Relaxed structures from a DFT study of CHCHC adsorbed on Pt(111)

They can include metastable forms and reference structures, such as a clean host or a free molecule. Learned potentials proposed many of the starting structures, and made any amorphous part.

A slab (C3H2Pt76), relaxed in rev-vdW-DF2 with the first 38 atoms held:
81
Lattice="12.1874 0 0 -6.0937 10.5546 0 0 0 22.5" pbc="T T F"
Pt 0 0 6
Pt 4.811 0.555 6
Pt 9.622 1.111 6
Pt 2.245 1.667 6
Pt 7.056 2.222 6
Pt -0.321 2.777 6
Pt 4.49 3.333 6
Pt 9.301 3.889 6
Pt 1.924 4.444 6
Pt 6.735 5 6
Pt -0.641 5.555 6
Pt 4.169 6.111 6
Pt -3.207 6.666 6
Pt 1.604 7.222 6
Pt 6.414 7.777 6
Pt -0.962 8.333 6
Pt 3.849 8.888 6
Pt -3.528 9.444 6
Pt 1.283 9.999 6
Pt 3.207 0.37 8.283
Pt 8.018 0.926 8.283
Pt 0.641 1.481 8.283
Pt 5.452 2.037 8.283
Pt 10.263 2.592 8.283
Pt 2.886 3.148 8.283
Pt 7.697 3.703 8.283
Pt 0.321 4.259 8.283
Pt 5.132 4.814 8.283
Pt -2.245 5.37 8.283
Pt 2.566 5.925 8.283
Pt 7.377 6.481 8.283
Pt 0 7.036 8.283
Pt 4.811 7.592 8.283
Pt -2.566 8.147 8.283
Pt 2.245 8.703 8.283
Pt -5.132 9.258 8.283
Pt -0.321 9.814 8.283
Pt 4.49 10.369 8.283
Pt 1.609 0.211 10.53
Pt 6.415 0.756 10.537
Pt 11.244 1.331 10.538
Pt 3.856 1.863 10.541
Pt 8.665 2.43 10.533
Pt -1.281 4.091 10.54
Pt -1.611 6.845 10.534
Pt -4.176 7.966 10.533
Pt 0.641 8.528 10.514
Pt 5.46 9.092 10.54
Pt -1.927 9.632 10.525
Pt 2.891 10.209 10.527
Pt 1.311 3.018 10.604
Pt 6.102 3.539 10.558
Pt 3.546 4.637 10.588
Pt 8.302 5.195 10.583
Pt 0.986 5.741 10.57
Pt 5.759 6.294 10.6
Pt 3.232 7.419 10.573
Pt 0.014 0.062 12.835
Pt 4.824 0.509 12.83
Pt 9.652 1.189 12.835
Pt 2.255 1.64 12.842
Pt 7.117 2.202 12.824
Pt 9.348 3.922 12.844
Pt -0.635 5.588 12.84
Pt -3.202 6.698 12.844
Pt 1.517 7.341 12.806
Pt 6.439 7.853 12.825
Pt -0.98 8.344 12.823
Pt 3.852 9.052 12.836
Pt -3.519 9.458 12.824
Pt 1.292 10.044 12.836
Pt -0.291 2.817 12.852
Pt 4.519 3.195 12.85
Pt 4.08 6.356 12.924
Pt 1.974 4.415 13.006
Pt 6.837 5.017 13.016
C 5.117 4.725 13.917
C 2.854 5.354 14.545
C 4.247 5.329 14.883
H 2.196 5.899 15.233
H 4.628 5.855 15.766

A slab (C3H2Pt76), relaxed in rev-vdW-DF2 with the first 38 atoms held:
81
Lattice="12.1874 0 0 -6.0937 10.5546 0 0 0 22.5" pbc="T T F"
Pt 0 0 6
Pt 4.811 0.555 6
Pt 9.622 1.111 6
Pt 2.245 1.667 6
Pt 7.056 2.222 6
Pt -0.321 2.777 6
Pt 4.49 3.333 6
Pt 9.301 3.889 6
Pt 1.924 4.444 6
Pt 6.735 5 6
Pt -0.641 5.555 6
Pt 4.169 6.111 6
Pt -3.207 6.666 6
Pt 1.604 7.222 6
Pt 6.414 7.777 6
Pt -0.962 8.333 6
Pt 3.849 8.888 6
Pt -3.528 9.444 6
Pt 1.283 9.999 6
Pt 3.207 0.37 8.283
Pt 8.018 0.926 8.283
Pt 0.641 1.481 8.283
Pt 5.452 2.037 8.283
Pt 10.263 2.592 8.283
Pt 2.886 3.148 8.283
Pt 7.697 3.703 8.283
Pt 0.321 4.259 8.283
Pt 5.132 4.814 8.283
Pt -2.245 5.37 8.283
Pt 2.566 5.925 8.283
Pt 7.377 6.481 8.283
Pt 0 7.036 8.283
Pt 4.811 7.592 8.283
Pt -2.566 8.147 8.283
Pt 2.245 8.703 8.283
Pt -5.132 9.258 8.283
Pt -0.321 9.814 8.283
Pt 4.49 10.369 8.283
Pt 6.446 0.727 10.527
Pt 11.257 1.29 10.539
Pt 8.686 2.398 10.527
Pt -1.265 4.064 10.54
Pt 8.338 5.171 10.529
Pt 0.967 5.738 10.525
Pt -1.602 6.842 10.527
Pt -4.168 7.963 10.535
Pt 0.66 8.508 10.529
Pt 5.483 9.075 10.542
Pt -1.911 9.618 10.526
Pt 2.92 10.168 10.537
Pt 1.646 0.225 10.602
Pt 3.862 1.851 10.576
Pt 1.309 2.957 10.566
Pt 6.083 3.491 10.602
Pt 3.546 4.62 10.585
Pt 5.762 6.28 10.579
Pt 3.236 7.383 10.563
Pt 4.913 0.455 12.796
Pt 9.703 1.092 12.835
Pt 7.211 2.154 12.838
Pt -0.32 2.765 12.847
Pt 9.346 3.879 12.839
Pt 1.816 4.467 12.83
Pt 6.84 5.009 12.845
Pt -0.666 5.576 12.837
Pt -3.183 6.668 12.828
Pt 1.61 7.256 12.822
Pt 6.453 7.774 12.842
Pt -0.934 8.303 12.83
Pt 3.896 8.887 12.838
Pt -3.48 9.422 12.83
Pt 1.359 9.974 12.835
Pt -6.045 10.54 12.844
Pt 2.275 1.655 13.021
Pt 4.733 3.228 12.966
Pt 4.224 6.151 13.028
C 3.404 4.625 13.945
C 3.353 2.287 14.581
C 3.716 3.62 14.924
H 3.691 1.502 15.268
H 4.3 3.844 15.824

A slab (C3H2Pt76), relaxed in rev-vdW-DF2 with the first 38 atoms held:
81
Lattice="12.1874 0 0 -6.0937 10.5546 0 0 0 22.5" pbc="T T F"
Pt 0 0 6
Pt 4.811 0.555 6
Pt 9.622 1.111 6
Pt 2.245 1.667 6
Pt 7.056 2.222 6
Pt -0.321 2.777 6
Pt 4.49 3.333 6
Pt 9.301 3.889 6
Pt 1.924 4.444 6
Pt 6.735 5 6
Pt -0.641 5.555 6
Pt 4.169 6.111 6
Pt -3.207 6.666 6
Pt 1.604 7.222 6
Pt 6.414 7.777 6
Pt -0.962 8.333 6
Pt 3.849 8.888 6
Pt -3.528 9.444 6
Pt 1.283 9.999 6
Pt 3.207 0.37 8.283
Pt 8.018 0.926 8.283
Pt 0.641 1.481 8.283
Pt 5.452 2.037 8.283
Pt 10.263 2.592 8.283
Pt 2.886 3.148 8.283
Pt 7.697 3.703 8.283
Pt 0.321 4.259 8.283
Pt 5.132 4.814 8.283
Pt -2.245 5.37 8.283
Pt 2.566 5.925 8.283
Pt 7.377 6.481 8.283
Pt 0 7.036 8.283
Pt 4.811 7.592 8.283
Pt -2.566 8.147 8.283
Pt 2.245 8.703 8.283
Pt -5.132 9.258 8.283
Pt -0.321 9.814 8.283
Pt 4.49 10.369 8.283
Pt 1.605 0.177 10.537
Pt 6.436 0.737 10.529
Pt 11.222 1.287 10.532
Pt 3.856 1.849 10.52
Pt 8.659 2.401 10.536
Pt 1.281 2.961 10.533
Pt -1.3 4.074 10.534
Pt 0.972 5.735 10.537
Pt -1.6 6.848 10.527
Pt 0.667 8.506 10.539
Pt -1.909 9.622 10.524
Pt 6.104 3.537 10.57
Pt 3.535 4.637 10.567
Pt 8.309 5.19 10.579
Pt 5.763 6.293 10.584
Pt 3.235 7.386 10.599
Pt -4.18 7.964 10.572
Pt 5.446 9.055 10.576
Pt 2.91 10.153 10.573
Pt 0.03 0.044 12.814
Pt 4.844 0.548 12.821
Pt 9.615 1.165 12.838
Pt 2.251 1.659 12.829
Pt 7.063 2.221 12.844
Pt -0.337 2.779 12.824
Pt 4.476 3.242 12.813
Pt 9.298 3.907 12.841
Pt 1.888 4.396 12.837
Pt -0.614 5.538 12.826
Pt -3.093 6.662 12.842
Pt 1.597 7.205 12.83
Pt -0.921 8.338 12.833
Pt -3.433 9.482 12.835
Pt 1.265 10.02 12.842
Pt 6.628 7.818 12.881
Pt 6.774 5.013 12.992
Pt 4.118 5.958 13.006
Pt 3.78 9.027 12.967
C 4.791 7.68 13.9
C 5.615 5.678 14.512
C 5.749 7.128 14.794
H 5.429 4.97 15.329
H 6.165 7.576 15.701

A slab (C3H2Pt76), relaxed in rev-vdW-DF2 with the first 38 atoms held:
81
Lattice="12.1874 0 0 -6.0937 10.5546 0 0 0 22.5" pbc="T T F"
Pt 0 0 6
Pt 4.811 0.555 6
Pt 9.622 1.111 6
Pt 2.245 1.667 6
Pt 7.056 2.222 6
Pt -0.321 2.777 6
Pt 4.49 3.333 6
Pt 9.301 3.889 6
Pt 1.924 4.444 6
Pt 6.735 5 6
Pt -0.641 5.555 6
Pt 4.169 6.111 6
Pt -3.207 6.666 6
Pt 1.604 7.222 6
Pt 6.414 7.777 6
Pt -0.962 8.333 6
Pt 3.849 8.888 6
Pt -3.528 9.444 6
Pt 1.283 9.999 6
Pt 3.207 0.37 8.283
Pt 8.018 0.926 8.283
Pt 0.641 1.481 8.283
Pt 5.452 2.037 8.283
Pt 10.263 2.592 8.283
Pt 2.886 3.148 8.283
Pt 7.697 3.703 8.283
Pt 0.321 4.259 8.283
Pt 5.132 4.814 8.283
Pt -2.245 5.37 8.283
Pt 2.566 5.925 8.283
Pt 7.377 6.481 8.283
Pt 0 7.036 8.283
Pt 4.811 7.592 8.283
Pt -2.566 8.147 8.283
Pt 2.245 8.703 8.283
Pt -5.132 9.258 8.283
Pt -0.321 9.814 8.283
Pt 4.49 10.369 8.283
Pt 6.436 0.756 10.534
Pt 3.873 1.871 10.525
Pt 1.293 2.971 10.537
Pt 6.127 3.54 10.535
Pt -1.277 4.067 10.535
Pt 3.55 4.65 10.527
Pt 8.351 5.182 10.54
Pt 0.962 5.745 10.531
Pt -1.611 6.858 10.532
Pt 3.216 7.412 10.543
Pt 0.653 8.524 10.534
Pt -1.91 9.643 10.518
Pt 1.599 0.207 10.57
Pt 11.236 1.278 10.598
Pt 8.7 2.384 10.586
Pt 5.804 6.341 10.607
Pt -4.185 7.979 10.57
Pt 5.449 9.083 10.588
Pt 2.902 10.196 10.557
Pt 4.852 0.609 12.835
Pt 2.367 1.766 12.831
Pt 7.058 2.267 12.845
Pt -0.286 2.845 12.823
Pt 4.541 3.389 12.83
Pt 1.945 4.478 12.828
Pt -0.646 5.569 12.831
Pt 4.161 6.098 12.845
Pt -3.19 6.684 12.831
Pt 1.562 7.204 12.833
Pt -0.938 8.33 12.824
Pt -3.381 9.465 12.805
Pt 1.233 10.021 12.822
Pt 0.233 0.101 12.92
Pt 9.313 3.926 12.85
Pt 6.764 5.026 12.858
Pt 3.738 8.806 12.851
Pt 9.57 1.193 13.016
Pt 6.37 7.784 13.011
C 4.439 10.29 13.919
C 6.448 9.071 14.547
C 5.478 10.071 14.884
H -4.891 8.967 15.235
H 11.695 0.155 15.765
